Relaxed structures: P-4m2 AlGaAs2(112) [zincblende (110)] on Pm-3m RbCaF3(110)

2 cells of AlGaAs2(112) on 3 of RbCaF3(110), with [11-1] along [1-11]; the film is strained by −3.8% and −4.0% in the plane and +2.6% along its normal. The learned potential PET-MAD placed the film on the substrate, for up to three pairs of terminations. DFT then relaxed up to 6 Å on each side of the interface, with the rest of the substrate held and the rest of the film rigid, and the same atoms of each slab alone.

The interface (22 Al, 44 As, 18 Ca, 54 F, 22 Ga and 18 Rb atoms), relaxed in r2SCAN+rVV10:
178
Lattice="4.4376 6.2758 0 -8.8753 6.2758 0 0 0 53.76" pbc="T T F"
F -2.216 1.978 6.728
F -6.654 8.254 6.728
F -2.216 8.254 6.728
F -4.434 5.999 7.627
F 0.004 5.999 7.627
F -4.434 12.275 7.627
Rb 0.003 3.101 7.834
Ca -6.652 6.368 7.751
Ca -2.214 6.368 7.751
Ca 2.224 6.368 7.751
Rb -4.435 9.377 7.834
Rb 0.003 9.377 7.834
F -2.219 4.557 9.115
F 2.219 4.557 9.115
F -2.219 10.833 9.115
F -6.662 7.575 9.562
F -2.224 7.575 9.562
F 2.213 7.575 9.562
Ca -2.217 3.124 10.851
F -4.436 3.17 10.873
F 0.002 3.17 10.873
Rb -4.436 6.248 10.945
Rb 0.001 6.248 10.945
Ca -6.654 9.4 10.851
F -4.436 9.446 10.873
Ca -2.217 9.4 10.851
Rb -4.437 12.524 10.945
F -2.219 1.569 12.443
F -6.656 4.707 12.443
F -2.219 4.707 12.443
F 2.219 4.707 12.443
F -6.656 7.845 12.443
F -2.219 7.845 12.443
F 0 0 14.012
Rb -4.438 3.138 14.012
Rb 0 3.138 14.012
Ca -6.656 6.276 14.012
F -4.438 6.276 14.012
Ca -2.219 6.276 14.012
F 0 6.276 14.012
Ca 2.219 6.276 14.012
Rb -4.438 9.414 14.012
F -2.219 1.569 15.581
F -6.657 4.707 15.581
F -2.219 4.707 15.581
F 2.219 4.707 15.581
F -6.656 7.845 15.581
F -2.219 7.845 15.581
Rb 0 0 17.15
F -4.438 3.138 17.15
Ca -2.219 3.138 17.15
F 0 3.138 17.15
Ca 2.219 3.138 17.15
Rb -4.438 6.276 17.15
Rb 0 6.276 17.15
F -4.438 9.414 17.15
Ca -2.219 9.414 17.15
F -2.219 1.569 18.719
F -6.656 4.707 18.719
F -2.219 4.707 18.719
F 2.219 4.707 18.719
F -6.656 7.845 18.719
F -2.219 7.845 18.719
F 0.002 0.031 20.192
Rb -4.423 3.131 20.248
Rb -0.009 3.14 20.188
F 0.005 6.256 20.177
F -4.432 6.236 20.253
Ca -6.654 6.282 20.273
Ca -2.209 6.277 20.286
Ca 2.22 6.283 20.276
Rb -4.457 9.406 20.313
F 2.114 7.896 21.812
F 2.303 4.765 21.92
F -6.584 7.809 21.907
F -2.183 7.835 21.888
F -2.317 10.991 21.868
F -2.135 4.83 21.976
F -0.005 2.855 22.87
F -4.41 3.245 23.05
Rb -8.826 6.329 23.081
Rb 0.064 6.445 23.124
Rb -4.515 6.285 23.175
F -4.433 9.189 23.187
Ca -2.149 3.169 23.442
Ca -2.216 9.428 23.424
Ca 2.153 3.186 23.482
F 0.731 4.57 24.775
F -1.811 1.446 24.894
F -6.207 4.787 24.947
As -3.051 4.829 26.018
As -0.883 8.05 26.001
As -7.497 7.913 26.054
As -5.216 11.051 26.061
Al -0.919 0.894 26.319
Al -5.357 4.18 26.373
Ga 1.42 4.014 26.492
Ga -2.928 7.096 26.724
Ga -2.119 4.156 28.215
Ga -6.609 7.287 28.219
Al 0.07 7.363 28.187
Al -4.33 10.478 28.218
As -2.068 1.763 28.271
As 0.137 4.961 28.291
As -6.488 4.908 28.358
As -4.335 8.071 28.368
Ga -1.015 1.027 30.348
As 1.256 1.796 30.311
Al 1.2 4.191 30.343
As -3.153 4.908 30.309
As -0.948 8.043 30.314
As -5.39 11.183 30.317
Ga -5.422 4.158 30.38
Al -3.22 7.298 30.379
As -2.079 1.79 32.392
Al -2.131 4.175 32.392
As -6.516 4.928 32.392
As 0.138 4.914 32.397
Al -6.568 7.313 32.392
Ga 0.094 7.303 32.396
As -4.299 8.052 32.397
Ga -4.343 10.441 32.396
Al -1.017 1.043 34.445
Al -5.455 4.181 34.445
Ga 1.208 4.171 34.449
As 3.472 4.934 34.445
Ga -3.23 7.309 34.449
As -0.965 8.072 34.445
As 1.252 1.782 34.45
As -3.186 4.92 34.45
As -2.072 1.788 36.503
Ga -2.116 4.176 36.502
As -6.51 4.926 36.503
As 0.148 4.94 36.498
Ga -6.554 7.314 36.502
Al 0.096 7.324 36.498
As -4.29 8.078 36.498
Al -4.341 10.462 36.498
Ga -1.003 1.044 38.555
As 1.262 1.808 38.551
Ga -5.441 4.182 38.555
Al 1.21 4.192 38.551
As -3.176 4.946 38.551
As 3.479 4.931 38.556
Al -3.228 7.33 38.551
As -0.959 8.069 38.556
As -2.062 1.814 40.604
Al -2.114 4.198 40.604
As 0.155 4.937 40.609
As -6.5 4.952 40.604
Al -6.552 7.336 40.604
Ga 0.111 7.326 40.608
As -4.283 8.075 40.609
Ga -4.327 10.464 40.608
Al -0.997 1.043 42.627
Al -5.434 4.181 42.627
Ga 1.243 4.175 42.628
Ga -3.195 7.313 42.628
As -3.159 4.917 42.677
As -7.596 8.055 42.677
As -0.922 8.067 42.687
As -5.359 11.205 42.687
As -2.074 1.801 44.664
As -6.511 4.939 44.664
As 0.168 4.941 44.67
As -4.269 8.079 44.67
Ga -2.113 4.204 44.803
Ga -6.551 7.342 44.803
Al 0.086 7.332 44.824
Al -4.352 10.47 44.824
Ga -0.639 0.806 46.307
Ga -5.077 3.944 46.307
Al 1.574 3.929 46.33
Al -2.864 7.067 46.33
As -2.987 4.801 47.038
As -7.424 7.939 47.038
As -0.779 7.962 47.031
As -5.216 11.1 47.031

The strained slab of P-4m2 AlGaAs2(112) [zincblende (110)] alone (22 Al, 44 As and 22 Ga atoms), relaxed in r2SCAN+rVV10:
88
Lattice="4.4376 6.2758 0 -8.8753 6.2758 0 0 0 34.56" pbc="T T F"
As -2.995 4.817 6.725
As -7.433 7.955 6.725
As -0.795 7.963 6.728
As -5.233 11.101 6.728
Al -0.655 0.815 7.442
Ga 1.552 3.941 7.448
Al -5.093 3.953 7.442
Ga -2.885 7.079 7.447
Al 0.08 7.354 8.945
Al -4.358 10.491 8.945
Ga -2.137 4.199 8.963
Ga -6.575 7.337 8.963
As -2.07 1.8 9.105
As -6.508 4.938 9.105
As 0.144 4.953 9.102
As -4.294 8.091 9.102
Al 1.219 4.19 11.146
As -3.155 4.934 11.086
Al -3.219 7.328 11.146
As -7.593 8.072 11.086
As -0.936 8.054 11.085
As -5.374 11.192 11.085
Ga -0.991 1.037 11.153
Ga -5.428 4.175 11.153
As -2.074 1.809 13.171
Al -2.126 4.193 13.172
As -6.512 4.947 13.171
As 0.143 4.933 13.177
Al -6.564 7.331 13.172
Ga 0.099 7.321 13.176
As -4.295 8.07 13.177
Ga -4.339 10.459 13.176
Al -1.012 1.061 15.225
As 1.256 1.8 15.23
Al -5.45 4.199 15.225
Ga 1.212 4.189 15.229
As -3.181 4.938 15.23
As 3.477 4.953 15.224
Ga -3.225 7.327 15.229
As -0.961 8.091 15.224
As -2.068 1.806 17.283
Ga -2.112 4.195 17.282
As -6.505 4.944 17.283
As 0.153 4.958 17.277
Ga -6.549 7.333 17.282
Al 0.101 7.343 17.278
As -4.285 8.096 17.277
Al -4.337 10.48 17.278
Ga -0.998 1.063 19.335
As 1.266 1.826 19.33
Ga -5.436 4.201 19.335
Al 1.214 4.21 19.331
As 3.483 4.95 19.336
As -3.172 4.964 19.33
Al -3.223 7.348 19.331
As -0.954 8.088 19.336
As -2.058 1.832 21.383
Al -2.11 4.216 21.384
As -6.496 4.97 21.383
As 0.159 4.956 21.389
Ga 0.115 7.344 21.388
Al -6.547 7.354 21.384
As -4.278 8.094 21.389
Ga -4.322 10.482 21.388
Al -0.992 1.062 23.407
Al -5.43 4.199 23.407
Ga 1.247 4.193 23.408
Ga -3.191 7.331 23.408
As -3.154 4.936 23.457
As -7.592 8.074 23.457
As -0.917 8.085 23.467
As -5.355 11.223 23.467
As -2.069 1.82 25.444
As -6.507 4.958 25.444
As 0.173 4.96 25.45
As -4.265 8.098 25.45
Ga -2.108 4.222 25.583
Ga -6.546 7.36 25.583
Al 0.09 7.35 25.603
Al -4.347 10.488 25.603
Ga -0.635 0.825 27.086
Al 1.578 3.947 27.11
Ga -5.072 3.963 27.086
Al -2.86 7.085 27.11
As -2.982 4.819 27.817
As -7.42 7.957 27.817
As -0.774 7.981 27.811
As -5.212 11.118 27.811
